Relaxed structures: Ti3TaSn2

Films of Ti3TaSn2 with (10-10) faces were cut to different thicknesses. Each has the bulk's composition, and bare surfaces. Indices refer to the conventional cell of the ordered crystal (P-3m1). The in-plane lattice was held at the bulk's, and all atoms relaxed.

The (10-10) surface of Ti3TaSn2 (P-3m1), 4.0 Å film, relaxed in r2SCAN:
6
Lattice="4.6853 0 0 0 5.7165 0 0 0 15.6845" pbc="T T F"
Sn 0 4.4 6.309
Ti 0 1.603 6.635
Ti 2.343 0 7.842
Ta 2.343 2.858 7.842
Ti 0 4.113 9.05
Sn 0 1.316 9.375

The (10-10) surface of Ti3TaSn2 (P-3m1), 4.0 Å film, relaxed in PBEsol:
6
Lattice="4.6502 0 0 0 5.6655 0 0 0 15.6845" pbc="T T F"
Sn 0 4.373 6.304
Ti 0 1.591 6.669
Ti 2.325 0 7.842
Ta 2.325 2.833 7.842
Ti 0 4.075 9.016
Sn 0 1.292 9.381

The (10-10) surface of Ti3TaSn2 (P-3m1), 8.1 Å film, relaxed in r2SCAN:
12
Lattice="4.6853 0 0 0 5.7165 0 0 0 19.7114" pbc="T T F"
Sn 0 4.468 6.327
Ti 0 1.688 6.559
Ti 2.343 0.045 7.776
Ta 2.343 2.789 7.878
Ti 0 3.92 9.109
Sn 0 1.163 9.228
Sn 2.343 4.553 10.483
Ti 2.343 1.797 10.602
Ta 0 2.928 11.833
Ti 0 5.671 11.935
Ti 2.343 4.029 13.153
Sn 2.343 1.248 13.384

The (10-10) surface of Ti3TaSn2 (P-3m1), 8.1 Å film, relaxed in PBEsol:
12
Lattice="4.6502 0 0 0 5.6655 0 0 0 19.7114" pbc="T T F"
Sn 0 4.433 6.358
Ti 0 1.668 6.585
Ti 2.325 0.036 7.787
Ta 2.325 2.758 7.891
Ti 0 3.873 9.116
Sn 0 1.132 9.233
Sn 2.325 4.534 10.478
Ti 2.325 1.793 10.595
Ta 0 2.908 11.82
Ti 0 5.629 11.925
Ti 2.325 3.998 13.126
Sn 2.325 1.233 13.353

The (10-10) surface of Ti3TaSn2 (P-3m1), 12.1 Å film, relaxed in r2SCAN:
18
Lattice="4.6853 0 0 0 5.7165 0 0 0 23.7382" pbc="T T F"
Sn 0 4.462 6.302
Ti 0 1.677 6.525
Ti 2.343 0.038 7.773
Ta 2.343 2.799 7.87
Ti 0 3.959 9.103
Sn 0 1.199 9.182
Ti 2.343 1.74 10.545
Sn 2.343 4.497 10.489
Ti 0 0 11.869
Ta 0 2.858 11.869
Sn 2.343 1.22 13.249
Ti 2.343 3.976 13.193
Ti 0 1.758 14.635
Sn 0 4.517 14.556
Ta 2.343 2.918 15.868
Ti 2.343 5.678 15.965
Ti 0 4.039 17.213
Sn 0 1.254 17.436

The (10-10) surface of Ti3TaSn2 (P-3m1), 12.1 Å film, relaxed in PBEsol:
18
Lattice="4.6502 0 0 0 5.6655 0 0 0 23.7382" pbc="T T F"
Sn 0 4.436 6.35
Ti 0 1.668 6.57
Ti 2.325 0.033 7.8
Ta 2.325 2.768 7.9
Ti 0 3.905 9.122
Sn 0 1.163 9.206
Sn 2.325 4.471 10.499
Ti 2.325 1.731 10.557
Ti 0 0 11.869
Ta 0 2.833 11.869
Sn 2.325 1.195 13.24
Ti 2.325 3.934 13.182
Sn 0 4.502 14.532
Ti 0 1.761 14.616
Ta 2.325 2.897 15.839
Ti 2.325 5.633 15.938
Ti 0 3.998 17.168
Sn 0 1.229 17.389

The (10-10) surface of Ti3TaSn2 (P-3m1), 16.1 Å film, relaxed in r2SCAN:
24
Lattice="4.6853 0 0 0 5.7165 0 0 0 27.765" pbc="T T F"
Sn 0 4.467 6.29
Ti 0 1.683 6.512
Ti 2.343 0.041 7.754
Ta 2.343 2.802 7.858
Ti 0 3.955 9.094
Sn 0 1.194 9.17
Ti 2.343 1.745 10.513
Sn 2.343 4.501 10.473
Ta 0 2.857 11.857
Ti 0 5.712 11.873
Sn 2.343 1.247 13.206
Ti 2.343 4.003 13.187
Ti 0 1.713 14.578
Sn 0 4.469 14.559
Ti 2.343 0.004 15.892
Ta 2.343 2.859 15.908
Sn 0 1.215 17.292
Ti 0 3.971 17.252
Sn 2.343 4.522 18.595
Ti 2.343 1.761 18.671
Ta 0 2.914 19.907
Ti 0 5.676 20.011
Ti 2.343 4.034 21.253
Sn 2.343 1.25 21.475

The (10-10) surface of Ti3TaSn2 (P-3m1), 16.1 Å film, relaxed in PBEsol:
24
Lattice="4.6502 0 0 0 5.6655 0 0 0 27.765" pbc="T T F"
Sn 0 4.427 6.355
Ti 0 1.658 6.572
Ti 2.325 0.025 7.797
Ta 2.325 2.761 7.902
Ti 0 3.892 9.131
Sn 0 1.149 9.209
Ti 2.325 1.733 10.539
Sn 2.325 4.471 10.499
Ta 0 2.828 11.871
Ti 0 5.657 11.89
Sn 2.325 1.223 13.211
Ti 2.325 3.961 13.191
Ti 0 1.705 14.574
Sn 0 4.442 14.554
Ti 2.325 0.008 15.875
Ta 2.325 2.838 15.894
Ti 0 3.933 17.226
Sn 0 1.194 17.266
Ti 2.325 1.773 18.634
Sn 2.325 4.516 18.556
Ta 0 2.905 19.863
Ti 0 5.64 19.968
Ti 2.325 4.007 21.193
Sn 2.325 1.239 21.41
